Relaxed structures from a DFT study of these cases:
- tricarbonyl(trimethylenemethane)ruthenium adsorbed on a full inhibitor layer of benzotriazole (bound by benzotriazole + OH* → C6H4N3* + H2O; 2.1 per nm²) on amorphous SiO2 with 4.1 OH per nm²
- the reaction [C6H4N3]* + Ru(tmm)(CO)3 → [C6H4N3]Ru(tmm)(CO)2* + CO (Ru(tmm)(CO)3 = tricarbonyl(trimethylenemethane)ruthenium) at a full inhibitor layer of benzotriazole (bound by benzotriazole + OH* → C6H4N3* + H2O; 2.1 per nm²) on amorphous SiO2 with 4.1 OH per nm²
- the reaction O-H* + Ru(tmm)(CO)3 → O-Ru(CO)3(tmm·H)* (Ru(tmm)(CO)3 = tricarbonyl(trimethylenemethane)ruthenium) at a full inhibitor layer of benzotriazole (bound by benzotriazole + OH* → C6H4N3* + H2O; 2.1 per nm²) on amorphous SiO2 with 4.1 OH per nm²
- the reaction Ru(tmm)(CO)3 → Ru(tmm)(CO)2* + CO (Ru(tmm)(CO)3 = tricarbonyl(trimethylenemethane)ruthenium) at a full inhibitor layer of benzotriazole (bound by benzotriazole + OH* → C6H4N3* + H2O; 2.1 per nm²) on amorphous SiO2 with 4.1 OH per nm²
- tricarbonyl(trimethylenemethane)ruthenium adsorbed on a full inhibitor layer of benzotriazole (bound by benzotriazole + OH* → C6H4N3* + H2O; 2.1 per nm²), less one molecule per cell, on amorphous SiO2 with 4.1 OH per nm²
- the reaction O-H* + Ru(tmm)(CO)3 → O-Ru(CO)3(tmm·H)* (Ru(tmm)(CO)3 = tricarbonyl(trimethylenemethane)ruthenium) at a full inhibitor layer of benzotriazole (bound by benzotriazole + OH* → C6H4N3* + H2O; 2.1 per nm²), less one molecule per cell, on amorphous SiO2 with 4.1 OH per nm²
- the reaction [C6H4N3]* + Ru(tmm)(CO)3 → [C6H4N3]Ru(tmm)(CO)2* + CO (Ru(tmm)(CO)3 = tricarbonyl(trimethylenemethane)ruthenium) at a full inhibitor layer of benzotriazole (bound by benzotriazole + OH* → C6H4N3* + H2O; 2.1 per nm²), less one molecule per cell, on amorphous SiO2 with 4.1 OH per nm²
- the reaction Ru(tmm)(CO)3 → Ru(tmm)(CO)2* + CO (Ru(tmm)(CO)3 = tricarbonyl(trimethylenemethane)ruthenium) at a full inhibitor layer of benzotriazole (bound by benzotriazole + OH* → C6H4N3* + H2O; 2.1 per nm²), less one molecule per cell, on amorphous SiO2 with 4.1 OH per nm²

They can include metastable forms and reference structures, such as a clean host or a free molecule. Learned potentials proposed many of the starting structures, and made any amorphous part.

A slab (C25H27N9O60RuSi29), relaxed in r2SCAN+rVV10 with the first 34 atoms held:
151
Lattice="12.0481 0 0 -0.1842 12.0409 0 0 0 30" pbc="T T F"
H 6.495 8.504 6
H 1.397 2.37 6.221
H 5.891 4.253 6.189
H 11.44 11.547 6.236
O 0.269 11.591 6.618
O 0.771 2.226 6.933
O 8.161 3.645 7.092
H 10.633 4.226 7.212
Si 6.606 3.958 7.436
Si 6.571 8.685 7.449
Si 0.771 0.764 7.654
O 7.192 10.182 7.744
H 2.94 4.14 7.884
Si 9.444 3.98 8.027
O 5.941 2.668 8.148
O 7.549 7.546 8.092
O 5.076 8.57 8.086
O 2.237 0.405 8.21
O 6.488 5.182 8.481
O 9.145 0.083 8.704
O 11.695 0.874 8.784
O 9.067 5.368 8.81
O 3.884 10.753 8.875
O 9.703 2.679 8.951
Si 7.654 6.183 8.968
Si 7.948 10.878 9.001
Si 3.326 0.06 9.346
Si 10.2 1.178 9.301
Si 4.285 9.267 9.312
O 8.806 9.659 9.647
O 2.968 8.441 9.835
O 6.863 11.426 10.101
O 5.329 9.28 10.562
O 2.308 11.819 10.685
Si 3.007 4.299 9.334
O 2.991 5.895 9.49
O 4.466 1.166 9.654
Si 5.363 2.513 9.675
O 4.381 3.75 9.983
O 1.792 3.604 10.152
O 7.301 6.463 10.517
Si 2.845 7.031 10.596
O 10.354 1.125 10.895
O 6.491 2.59 10.855
Si 9.219 9.477 11.208
O 1.414 6.805 11.343
O 11.711 3.339 11.546
O 10.706 10 11.487
O 4.133 7.045 11.597
O 8.986 3.2 11.737
Si 1.284 3.329 11.67
O 9.031 7.959 11.713
Si 7.123 11.471 11.714
Si 10.418 2.423 11.87
Si 7.668 7.112 11.937
Si 4.969 8.415 11.922
Si 7.589 2.406 12.047
Si 2.007 0.303 12.132
O 7.983 0.84 12.062
O 8.199 10.347 12.087
O 1.936 1.931 12.193
O 0.335 11.801 12.375
O 6.416 7.986 12.507
O 1.734 4.572 12.651
Si 1.225 6.111 12.806
Si 11.432 10.587 12.805
O 5.9 11.265 12.75
O 3.981 9.273 12.867
O 7.989 5.98 13.035
O 10.65 1.864 13.34
O 2.77 11.658 13.256
O 0.241 9.326 13.35
O 11.781 6.058 13.488
O 7.145 2.684 13.58
O 1.974 7.194 13.777
Si 3.384 10.326 13.949
O 10.368 11.243 13.863
Si 10.38 0.725 14.418
Si 1.186 8.503 14.378
Si 6.035 11.189 14.405
Si 8.527 5.787 14.526
O 8.954 4.281 14.793
O 9.736 6.801 14.93
O 2.296 9.547 14.884
O 7.171 10.18 14.922
O 4.573 10.738 14.934
O 6.463 0.608 14.985
Si 7.496 1.845 14.968
Si 11.325 6.561 14.972
H 7.015 9.218 14.967
O 8.964 1.088 15.07
N 0.572 1.979 15.265
O 0.132 7.85 15.446
N 11.801 0.938 15.478
H 3.063 3.285 15.566
H 9.585 4.196 15.584
N 7.178 6.236 15.612
N 6.56 7.416 15.604
C 1.682 1.649 15.943
C 2.909 2.33 16.054
N 11.659 5.331 16.225
N 0.059 11.991 16.238
O 7.228 2.662 16.314
H 7.137 3.639 16.345
N 6.711 5.35 16.492
C 1.473 0.385 16.564
N 10.743 4.437 16.626
C 5.607 7.294 16.552
H 4.572 9.209 16.601
H 9.049 10.344 16.612
H 10.763 9.681 16.685
C 3.887 1.721 16.799
H 4.863 2.182 16.891
N 0.782 5.263 16.854
C 4.65 8.214 17.017
C 5.706 5.992 17.111
C 9.755 9.666 17.077
C 2.301 11.828 17.338
C 3.672 0.47 17.439
C 11.356 3.725 17.578
C 0.622 4.248 17.726
C 9.253 8.48 17.691
H 2.148 10.869 17.813
H 7.259 9.301 17.908
H 4.489 0.039 18.006
H 11.234 7.662 18.048
C 3.826 7.782 18.026
C 4.856 5.57 18.148
H 9.895 2.238 18.198
C 10.896 2.63 18.329
C 7.988 8.63 18.346
C 10.215 7.707 18.416
H 3.069 8.452 18.417
C 1.517 3.676 18.649
H 4.946 4.579 18.574
C 3.928 6.482 18.587
H 2.527 4.046 18.748
H 7.591 7.803 18.923
H 9.875 6.856 18.995
C 11.791 2.09 19.216
Ru 9.693 9.695 19.322
C 1.059 2.605 19.373
H 3.249 6.215 19.387
O 8.514 0.382 19.498
C 8.849 11.402 19.46
C 11.485 10.279 19.63
H 11.497 1.237 19.816
O 0.525 10.59 19.815
H 1.721 2.117 20.079
C 9.343 9.087 21.103
O 9.114 8.685 22.15

A slab (C25H27N9O60RuSi29), relaxed in r2SCAN+rVV10 with the first 34 atoms held:
151
Lattice="12.0481 0 0 -0.1842 12.0409 0 0 0 30" pbc="T T F"
H 6.495 8.504 6
H 1.397 2.37 6.221
H 5.891 4.253 6.189
H 11.44 11.547 6.236
O 0.269 11.591 6.618
O 0.771 2.226 6.933
O 8.161 3.645 7.092
H 10.633 4.226 7.212
Si 6.606 3.958 7.436
Si 6.571 8.685 7.449
Si 0.771 0.764 7.654
O 7.192 10.182 7.744
H 2.94 4.14 7.884
Si 9.444 3.98 8.027
O 5.941 2.668 8.148
O 7.549 7.546 8.092
O 5.076 8.57 8.086
O 2.237 0.405 8.21
O 6.488 5.182 8.481
O 9.145 0.083 8.704
O 11.695 0.874 8.784
O 9.067 5.368 8.81
O 3.884 10.753 8.875
O 9.703 2.679 8.951
Si 7.654 6.183 8.968
Si 7.948 10.878 9.001
Si 3.326 0.06 9.346
Si 10.2 1.178 9.301
Si 4.285 9.267 9.312
O 8.806 9.659 9.647
O 2.968 8.441 9.835
O 6.863 11.426 10.101
O 5.329 9.28 10.562
O 2.308 11.819 10.685
Si 3.009 4.299 9.334
O 2.991 5.894 9.492
O 4.465 1.166 9.654
Si 5.363 2.512 9.673
O 4.383 3.75 9.984
O 1.795 3.602 10.153
O 7.297 6.467 10.514
Si 2.844 7.031 10.597
O 6.499 2.59 10.843
O 10.356 1.124 10.896
Si 9.213 9.48 11.209
O 1.413 6.807 11.344
O 11.715 3.337 11.547
O 10.699 10.004 11.49
O 4.132 7.046 11.598
O 8.993 3.197 11.739
Si 1.288 3.328 11.671
O 9.029 7.962 11.713
Si 7.118 11.477 11.713
Si 10.424 2.42 11.874
Si 7.673 7.105 11.936
Si 4.973 8.413 11.924
Si 7.591 2.41 12.039
Si 2.003 0.3 12.132
O 7.984 0.843 12.066
O 8.187 10.345 12.086
O 1.938 1.928 12.194
O 0.33 11.8 12.373
O 6.416 7.968 12.518
O 1.735 4.573 12.651
O 5.882 11.283 12.735
Si 1.222 6.112 12.806
Si 11.422 10.593 12.808
O 3.991 9.267 12.88
O 8.023 5.961 13.012
O 10.669 1.868 13.349
O 2.762 11.647 13.254
O 0.223 9.332 13.37
O 11.778 6.051 13.489
O 7.129 2.705 13.562
O 1.963 7.197 13.779
O 10.353 11.253 13.859
Si 3.38 10.321 13.956
Si 10.358 0.732 14.421
Si 1.174 8.503 14.389
Si 6.018 11.22 14.391
Si 8.541 5.76 14.51
O 8.965 4.255 14.768
O 9.739 6.775 14.95
O 2.288 9.547 14.888
O 7.179 10.24 14.896
O 4.565 10.761 14.934
O 6.431 0.644 14.963
Si 7.474 1.872 14.955
Si 11.331 6.546 14.978
H 7.077 9.273 14.954
O 8.942 1.114 15.062
N 0.622 1.875 15.29
N 11.765 0.912 15.514
H 9.618 4.149 15.54
O 0.124 7.841 15.455
N 7.174 6.241 15.553
H 3.195 3.006 15.662
N 6.785 7.506 15.707
C 1.668 1.507 16.048
C 2.937 2.099 16.196
H 6.963 3.656 16.244
N 6.43 5.332 16.175
N 11.68 5.304 16.22
O 7.206 2.704 16.293
H 8.95 9.025 16.315
N -0.091 11.978 16.349
N 10.811 4.336 16.543
C 5.7 7.418 16.505
H 10.54 9.924 16.571
C 1.334 0.298 16.72
C 5.477 6.046 16.798
H 5.017 9.464 16.803
N 0.753 5.319 16.939
C 3.826 1.458 17.023
C 4.864 8.419 17.029
C 9.597 9.584 16.976
H 4.83 1.851 17.138
C 11.394 3.672 17.546
C 4.41 5.634 17.612
C 2.066 11.71 17.583
C 3.48 0.265 17.715
C 0.602 4.29 17.795
H 4.242 4.583 17.815
C 3.829 7.996 17.823
H 7.169 9.186 18.013
C 9.008 10.331 18.041
H 9.989 2.098 18.075
C 3.602 6.625 18.108
H 1.808 10.792 18.098
O 8.729 5.908 18.212
H 3.147 8.724 18.241
C 10.946 2.561 18.282
H 4.044 11.849 18.354
C 9.151 6.927 18.525
C 7.854 9.739 18.64
H 10.882 11.265 18.58
H 2.749 6.378 18.725
C 1.45 3.798 18.806
O 0.746 8.161 18.876
C 11.658 8.312 18.926
H 2.411 4.245 19.012
Ru 9.786 8.66 19.01
C 9.94 10.898 18.967
C 11.793 2.106 19.26
C 1.002 2.714 19.517
H 7.432 10.194 19.528
H 11.504 1.252 19.859
H 9.556 11.374 19.862
H 1.626 2.299 20.298
C 9.591 8.467 20.905
O 9.453 8.397 22.039

A slab (C25H27N9O60RuSi29), relaxed in r2SCAN+rVV10 with the first 34 atoms held:
151
Lattice="12.0481 0 0 -0.1842 12.0409 0 0 0 30" pbc="T T F"
H 6.495 8.504 6
H 1.397 2.37 6.221
H 5.891 4.253 6.189
H 11.44 11.547 6.236
O 0.269 11.591 6.618
O 0.771 2.226 6.933
O 8.161 3.645 7.092
H 10.633 4.226 7.212
Si 6.606 3.958 7.436
Si 6.571 8.685 7.449
Si 0.771 0.764 7.654
O 7.192 10.182 7.744
H 2.94 4.14 7.884
Si 9.444 3.98 8.027
O 5.941 2.668 8.148
O 7.549 7.546 8.092
O 5.076 8.57 8.086
O 2.237 0.405 8.21
O 6.488 5.182 8.481
O 9.145 0.083 8.704
O 11.695 0.874 8.784
O 9.067 5.368 8.81
O 3.884 10.753 8.875
O 9.703 2.679 8.951
Si 7.654 6.183 8.968
Si 7.948 10.878 9.001
Si 3.326 0.06 9.346
Si 10.2 1.178 9.301
Si 4.285 9.267 9.312
O 8.806 9.659 9.647
O 2.968 8.441 9.835
O 6.863 11.426 10.101
O 5.329 9.28 10.562
O 2.308 11.819 10.685
Si 3.01 4.299 9.334
O 2.993 5.895 9.49
O 4.466 1.166 9.654
Si 5.363 2.512 9.673
O 4.383 3.75 9.984
O 1.796 3.603 10.153
O 7.298 6.467 10.514
Si 2.845 7.031 10.596
O 6.499 2.59 10.843
O 10.355 1.123 10.897
Si 9.213 9.48 11.209
O 1.413 6.806 11.342
O 11.714 3.337 11.544
O 10.699 10.003 11.49
O 4.132 7.045 11.598
O 8.993 3.196 11.74
Si 1.287 3.328 11.67
O 9.029 7.961 11.714
Si 7.118 11.476 11.713
Si 10.425 2.42 11.874
Si 7.673 7.106 11.937
Si 4.973 8.413 11.924
Si 7.591 2.41 12.04
Si 2.003 0.3 12.132
O 7.983 0.843 12.068
O 8.187 10.345 12.086
O 1.938 1.929 12.194
O 0.329 11.802 12.372
O 6.415 7.969 12.517
O 1.733 4.573 12.651
O 5.882 11.281 12.735
Si 1.221 6.112 12.805
Si 11.421 10.594 12.808
O 3.99 9.267 12.879
O 8.022 5.962 13.013
O 10.672 1.869 13.349
O 2.76 11.646 13.255
O 0.224 9.336 13.37
O 11.775 6.053 13.485
O 7.127 2.705 13.562
O 1.962 7.198 13.777
O 10.351 11.255 13.856
Si 3.38 10.321 13.956
Si 10.358 0.733 14.42
Si 1.174 8.504 14.388
Si 6.018 11.218 14.39
Si 8.537 5.761 14.512
O 8.959 4.256 14.775
O 2.289 9.545 14.889
O 7.179 10.236 14.896
O 4.565 10.759 14.934
O 6.432 0.642 14.962
Si 7.472 1.872 14.955
Si 11.33 6.546 14.976
O 9.738 6.774 14.95
H 7.072 9.27 14.955
O 8.942 1.117 15.06
N 0.624 1.868 15.295
N 11.763 0.908 15.515
H 9.613 4.153 15.547
O 0.122 7.841 15.453
N 7.171 6.243 15.555
H 3.203 2.986 15.674
N 6.773 7.506 15.704
C 1.668 1.493 16.053
C 2.94 2.078 16.204
N 6.446 5.334 16.199
N 11.682 5.302 16.214
O 7.2 2.699 16.295
H 6.971 3.655 16.252
H 8.93 9.029 16.338
N -0.097 11.969 16.347
N 10.807 4.344 16.548
C 5.703 7.417 16.521
H 10.535 9.906 16.579
C 1.329 0.283 16.72
C 5.499 6.046 16.832
H 5.002 9.459 16.808
N 0.763 5.307 16.92
C 3.825 1.431 17.029
C 4.865 8.415 17.049
C 9.592 9.575 16.995
H 4.831 1.819 17.146
C 11.394 3.674 17.545
C 2.057 11.688 17.582
C 3.474 0.236 17.717
C 4.453 5.631 17.672
C 0.611 4.281 17.78
H 4.304 4.581 17.892
C 3.85 7.989 17.867
H 9.98 2.114 18.091
H 7.171 9.202 18.055
C 9.025 10.323 18.071
H 1.795 10.768 18.092
O 8.71 5.894 18.225
C 3.644 6.619 18.174
C 10.944 2.569 18.287
H 3.169 8.715 18.29
H 4.035 11.815 18.354
C 9.138 6.913 18.532
H 10.917 11.231 18.595
C 7.87 9.742 18.679
C 1.465 3.781 18.782
H 2.808 6.369 18.813
O 0.749 8.113 18.863
C 11.663 8.276 18.921
H 2.433 4.219 18.974
Ru 9.794 8.638 19.022
C 9.975 10.872 18.99
C 11.796 2.106 19.257
C 1.014 2.703 19.499
H 7.463 10.197 19.574
H 11.505 1.256 19.86
H 9.607 11.347 19.893
H 1.643 2.282 20.274
C 9.613 8.434 20.918
O 9.489 8.35 22.052

A slab (C25H27N9O60RuSi29), relaxed in r2SCAN+rVV10 with the first 34 atoms held:
151
Lattice="12.0481 0 0 -0.1842 12.0409 0 0 0 30" pbc="T T F"
H 6.495 8.504 6
H 1.397 2.37 6.221
H 5.891 4.253 6.189
H 11.44 11.547 6.235
O 0.269 11.591 6.618
O 0.771 2.226 6.933
O 8.161 3.645 7.092
H 10.633 4.226 7.212
Si 6.606 3.958 7.436
Si 6.571 8.685 7.449
Si 0.771 0.764 7.654
O 7.192 10.182 7.744
H 2.94 4.14 7.884
Si 9.444 3.98 8.027
O 5.941 2.668 8.148
O 7.549 7.546 8.092
O 5.076 8.57 8.086
O 2.237 0.405 8.21
O 6.488 5.182 8.481
O 9.145 0.083 8.704
O 11.695 0.874 8.784
O 9.067 5.368 8.81
O 3.884 10.753 8.875
O 9.703 2.679 8.951
Si 7.654 6.183 8.968
Si 7.948 10.878 9.001
Si 3.326 0.06 9.346
Si 10.2 1.178 9.301
Si 4.285 9.267 9.312
O 8.806 9.659 9.647
O 2.968 8.441 9.835
O 6.863 11.426 10.101
O 5.329 9.28 10.562
O 2.308 11.819 10.685
Si 3.002 4.294 9.336
O 2.974 5.888 9.491
O 4.47 1.166 9.662
Si 5.364 2.518 9.669
O 4.379 3.75 9.985
O 1.797 3.583 10.161
O 7.301 6.452 10.519
Si 2.843 7.03 10.594
O 6.536 2.633 10.801
O 10.339 1.094 10.906
Si 9.212 9.469 11.204
O 1.411 6.834 11.335
O 10.716 9.974 11.422
O 11.733 3.264 11.584
O 4.139 7.033 11.584
Si 1.303 3.32 11.686
O 9.013 7.957 11.724
Si 7.114 11.473 11.71
O 9.048 3.163 11.811
Si 10.459 2.346 11.938
Si 7.662 7.088 11.948
Si 4.971 8.402 11.917
Si 7.596 2.442 12.018
Si 2.015 0.303 12.135
O 7.927 0.863 12.07
O 8.202 10.36 12.08
O 1.979 1.935 12.231
O 0.323 11.835 12.323
O 6.414 7.979 12.517
O 1.687 4.597 12.639
Si 11.443 10.594 12.723
O 5.874 11.257 12.729
Si 1.166 6.132 12.785
O 3.971 9.248 12.864
O 7.968 5.95 13.053
O 0.306 9.366 13.25
O 2.764 11.632 13.258
O 10.743 1.786 13.429
O 11.678 6.172 13.36
O 7.094 2.811 13.514
O 10.308 11.198 13.729
O 1.916 7.177 13.796
Si 3.371 10.292 13.948
Si 1.151 8.525 14.343
Si 10.19 0.611 14.379
Si 5.959 11.299 14.38
Si 8.335 6.059 14.621
O 8.714 1.029 14.802
Si 11.189 6.685 14.83
O 9.625 7.029 14.82
O 6.139 0.794 14.859
Si 7.325 1.892 14.864
O 2.285 9.527 14.889
O 4.569 10.693 14.94
O 7.248 10.556 14.968
O 3.962 3.709 15.14
H 7.277 9.627 15.272
O 8.65 4.714 15.374
N 5.781 6.276 15.357
N 6.946 6.916 15.362
O 0.018 7.949 15.362
H 8.048 3.983 15.738
N 0.387 4.424 15.68
N 11.109 0.473 15.903
N -0.003 11.779 15.918
C 4.638 3.581 16.043
N 11.562 5.392 15.976
N 7.009 8.019 16.11
O 7.287 2.771 16.188
H 3.071 5.999 16.235
C 5.003 7.01 16.18
H 1.955 2.18 16.462
C 3.682 6.805 16.623
C 5.78 8.096 16.661
C 0.587 3.824 16.867
H 6.975 11.915 17.033
N 10.551 0.722 17.088
H 4.833 0.423 17.228
C 1.392 2.722 17.212
N 11.183 5.496 17.247
C 0.187 11.529 17.224
H 2.002 10.342 17.319
Ru 5.755 3.243 17.589
C 3.208 7.683 17.567
C 5.27 8.997 17.608
H 8.351 0.976 17.739
C 11.851 4.497 17.848
C 7.449 0.401 17.938
C 6.676 4.904 17.881
H 2.199 7.562 17.946
C 1.197 10.8 17.879
C 11.361 0.097 17.955
C 5.029 1.118 18.038
H 5.867 9.822 17.976
C 3.997 8.756 18.058
O 7.222 5.845 18.219
C 6.352 1.23 18.516
C 1.39 2.352 18.534
H 4.189 1.323 18.69
H 7.523 11.689 18.692
H 1.965 1.488 18.846
C 4.456 3.841 18.773
H 3.578 9.408 18.813
C 11.867 4.098 19.197
C 1.086 10.689 19.244
C 6.702 2.274 19.404
C 11.089 12.017 19.353
C 0.623 3.033 19.514
O 3.706 4.264 19.527
H 7.757 2.422 19.604
H 1.824 10.121 19.799
H 10.468 0.445 19.904
H 11.273 4.617 19.938
C 0.022 11.285 19.973
H 6.037 2.563 20.21
H 0.673 2.685 20.539
H -0.007 11.152 21.048

A slab (C25H27N9O60RuSi29), relaxed in r2SCAN+rVV10 with the first 34 atoms held:
151
Lattice="12.0481 0 0 -0.1842 12.0409 0 0 0 30" pbc="T T F"
H 6.495 8.504 6
H 1.397 2.37 6.221
H 5.891 4.253 6.189
H 11.44 11.547 6.235
O 0.269 11.591 6.618
O 0.771 2.226 6.933
O 8.161 3.645 7.092
H 10.633 4.226 7.212
Si 6.606 3.958 7.436
Si 6.571 8.685 7.449
Si 0.771 0.764 7.654
O 7.192 10.182 7.744
H 2.94 4.14 7.884
Si 9.444 3.98 8.027
O 5.941 2.668 8.148
O 7.549 7.546 8.092
O 5.076 8.57 8.086
O 2.237 0.405 8.21
O 6.488 5.182 8.481
O 9.145 0.083 8.704
O 11.695 0.874 8.784
O 9.067 5.368 8.81
O 3.884 10.753 8.875
O 9.703 2.679 8.951
Si 7.654 6.183 8.968
Si 7.948 10.878 9.001
Si 3.326 0.06 9.346
Si 10.2 1.178 9.301
Si 4.285 9.267 9.312
O 8.806 9.659 9.647
O 2.968 8.441 9.835
O 6.863 11.426 10.101
O 5.329 9.28 10.562
O 2.308 11.819 10.685
Si 3.002 4.31 9.339
O 2.97 5.903 9.504
O 4.468 1.169 9.658
Si 5.36 2.519 9.67
O 4.378 3.755 9.982
O 1.791 3.628 10.175
O 7.298 6.468 10.513
Si 2.835 7.039 10.615
O 6.519 2.618 10.822
O 10.348 1.107 10.903
Si 9.228 9.471 11.197
O 1.416 6.822 11.391
O 10.73 9.985 11.399
O 11.73 3.303 11.583
O 4.135 7.044 11.601
Si 1.302 3.343 11.696
O 9.026 7.958 11.722
Si 7.126 11.461 11.71
O 9.032 3.17 11.776
Si 10.455 2.375 11.917
Si 7.668 7.099 11.941
Si 4.971 8.415 11.924
Si 7.6 2.424 12.021
Si 2.027 0.329 12.133
O 7.944 0.849 12.08
O 8.231 10.365 12.076
O 1.99 1.958 12.206
O 0.332 11.863 12.31
O 6.414 7.971 12.52
O 1.7 4.592 12.692
Si 11.465 10.609 12.693
O 5.904 11.211 12.733
Si 1.204 6.136 12.859
O 3.964 9.267 12.856
O 7.992 5.93 13.008
O 0.363 9.387 13.178
O 2.798 11.678 13.245
O 10.729 1.816 13.399
O 7.135 2.76 13.54
O 11.759 6.1 13.557
O 10.354 11.2 13.738
O 1.949 7.217 13.837
Si 3.396 10.338 13.939
Si 1.184 8.59 14.322
Si 10.297 0.633 14.391
Si 6.036 11.182 14.389
Si 8.566 5.838 14.502
O 9.123 4.374 14.821
O 9.652 7 14.801
O 6.326 0.661 14.88
O 8.849 1.04 14.943
Si 7.418 1.833 14.871
O 2.284 9.61 14.877
O 7.253 10.286 14.911
O 4.599 10.689 14.93
Si 11.237 6.78 14.95
H 7.159 9.342 15.13
O 0.017 8.102 15.341
H 9.915 4.202 15.381
N 0.707 0.923 15.508
N 7.188 6.214 15.566
N 11.471 0.598 15.716
N 6.702 7.44 15.757
N 6.404 5.22 15.989
H 6.894 3.692 16.092
O 7.17 2.724 16.192
H 3.446 0.849 16.294
N 11.46 4.409 16.404
N 11.506 5.753 16.378
C 5.519 7.232 16.374
C 1.35 0.29 16.507
C 5.328 5.829 16.509
N 11.039 11.812 16.737
H 4.696 9.21 16.767
C 2.712 0.287 16.86
C 4.557 8.142 16.851
C 4.173 5.289 17.095
H 4.03 4.223 17.191
C 0.207 11.603 17.271
C 3.431 7.597 17.416
C 9.346 9.09 17.415
C 3.244 6.194 17.538
N 11.807 6.353 17.528
H 9.614 2.231 17.605
C 11.806 4.112 17.676
H 11.916 1.947 17.792
H 2.649 8.256 17.777
O 6.304 11.023 17.857
C 6.62 0.125 17.962
H 2.34 5.833 18.006
C 2.877 11.579 17.954
Ru 6.935 1.94 18.296
C -0.006 2.881 18.311
H 8.498 4.329 18.297
H 3.912 11.542 18.265
C 9.142 1.726 18.439
C -0.053 5.333 18.379
O 9.203 9.559 18.43
C 0.586 10.843 18.393
H 9.495 0.725 18.651
C 1.922 10.846 18.709
C 5.16 2.368 18.754
H -0.145 10.291 18.969
C 8.002 3.769 19.084
O 4.11 2.578 19.191
C 8.538 2.505 19.466
C 0.405 2.922 19.618
H 2.271 10.279 19.565
C 0.336 5.357 19.731
H 7.45 4.35 19.812
H 0.618 1.992 20.13
C 7.658 1.732 20.314
C 0.566 4.143 20.325
H 0.47 6.295 20.254
H 7.958 0.725 20.583
H 7.072 2.255 21.062
H 0.889 4.104 21.357

A slab (C24H27N9O59RuSi29), relaxed in r2SCAN+rVV10 with the first 34 atoms held:
149
Lattice="12.0481 0 0 -0.1842 12.0409 0 0 0 30" pbc="T T F"
H 6.495 8.504 6
H 1.397 2.37 6.221
H 5.891 4.253 6.189
H 11.44 11.547 6.235
O 0.269 11.591 6.618
O 0.771 2.226 6.933
O 8.161 3.645 7.092
H 10.633 4.226 7.212
Si 6.606 3.958 7.436
Si 6.571 8.685 7.449
Si 0.771 0.764 7.654
O 7.192 10.182 7.744
H 2.94 4.14 7.884
Si 9.444 3.98 8.027
O 5.941 2.668 8.148
O 7.549 7.546 8.092
O 5.076 8.57 8.086
O 2.237 0.405 8.21
O 6.488 5.182 8.481
O 9.145 0.083 8.704
O 11.695 0.874 8.784
O 9.067 5.368 8.81
O 3.884 10.753 8.875
O 9.703 2.679 8.951
Si 7.654 6.183 8.968
Si 7.948 10.878 9.001
Si 3.326 0.06 9.346
Si 10.2 1.178 9.301
Si 4.285 9.267 9.312
O 8.806 9.659 9.647
O 2.968 8.441 9.835
O 6.863 11.426 10.101
O 5.329 9.28 10.562
O 2.308 11.819 10.685
Si 3.002 4.309 9.338
O 2.97 5.902 9.503
O 4.468 1.169 9.658
Si 5.36 2.519 9.669
O 4.378 3.754 9.982
O 1.79 3.627 10.174
O 7.303 6.466 10.516
Si 2.835 7.038 10.613
O 6.521 2.618 10.818
O 10.349 1.107 10.903
Si 9.228 9.474 11.197
O 1.415 6.82 11.387
O 10.729 9.991 11.4
O 11.73 3.302 11.584
O 4.135 7.042 11.599
Si 1.302 3.342 11.695
O 9.03 7.961 11.722
Si 7.124 11.462 11.71
O 9.033 3.169 11.779
Si 10.455 2.373 11.92
Si 7.673 7.1 11.942
Si 4.972 8.413 11.923
Si 7.6 2.425 12.019
Si 2.027 0.327 12.133
O 7.943 0.849 12.081
O 8.227 10.364 12.076
O 1.988 1.956 12.206
O 0.334 11.859 12.317
O 6.415 7.967 12.519
O 1.703 4.591 12.69
Si 11.458 10.611 12.699
O 5.899 11.214 12.73
Si 1.204 6.134 12.855
O 3.966 9.264 12.857
O 8.009 5.939 13.014
O 0.341 9.382 13.195
O 2.799 11.675 13.244
O 10.731 1.816 13.404
O 7.126 2.765 13.534
O 11.76 6.093 13.556
O 10.343 11.206 13.738
O 1.947 7.218 13.831
Si 3.395 10.335 13.937
Si 1.18 8.586 14.326
Si 10.287 0.638 14.396
Si 6.031 11.185 14.387
Si 8.572 5.841 14.512
O 9.119 4.372 14.824
O 9.664 6.993 14.836
O 6.319 0.664 14.874
O 8.841 1.056 14.944
Si 7.406 1.841 14.867
O 2.281 9.608 14.873
O 7.248 10.288 14.901
O 4.596 10.691 14.93
Si 11.252 6.759 14.96
H 7.15 9.352 15.147
H 9.908 4.192 15.386
O 0.028 8.082 15.356
N 0.692 0.883 15.541
N 7.19 6.222 15.567
N 11.447 0.585 15.733
N 6.719 7.452 15.775
N 6.387 5.232 15.963
H 6.869 3.704 16.073
O 7.143 2.736 16.183
H 3.419 0.75 16.368
N 11.459 4.376 16.399
N 11.527 5.719 16.376
C 5.527 7.249 16.374
C 1.309 0.236 16.549
C 5.314 5.847 16.481
H 4.728 9.231 16.793
N 10.984 11.804 16.75
C 2.665 0.204 16.922
C 4.572 8.164 16.856
C 4.145 5.314 17.044
H 3.985 4.248 17.121
C 0.14 11.567 17.299
C 3.432 7.626 17.398
C 3.224 6.225 17.492
N 11.835 6.312 17.529
H 9.553 2.287 17.661
C 11.799 4.071 17.671
H 11.863 1.905 17.785
H 2.655 8.289 17.761
O 6.241 11.052 17.844
C 6.559 0.154 17.946
H 2.309 5.869 17.943
C 2.799 11.488 18.021
Ru 6.86 1.97 18.285
C -0.038 2.835 18.304
H 8.398 4.374 18.326
H 3.829 11.43 18.346
C -0.042 5.287 18.378
C 0.488 10.797 18.423
C 9.066 1.777 18.483
H 9.423 0.78 18.703
C 5.074 2.391 18.7
C 1.818 10.773 18.76
H 11.785 10.254 18.981
O 4.011 2.599 19.105
C 7.89 3.808 19.1
C 8.428 2.55 19.495
C 0.372 2.866 19.612
H 2.142 10.197 19.618
C 0.348 5.301 19.73
H 7.312 4.382 19.814
H 0.566 1.93 20.122
C 7.532 1.768 20.321
C 0.554 4.082 20.321
H 0.497 6.234 20.256
H 7.835 0.765 20.598
H 6.925 2.287 21.054
H 0.875 4.035 21.354
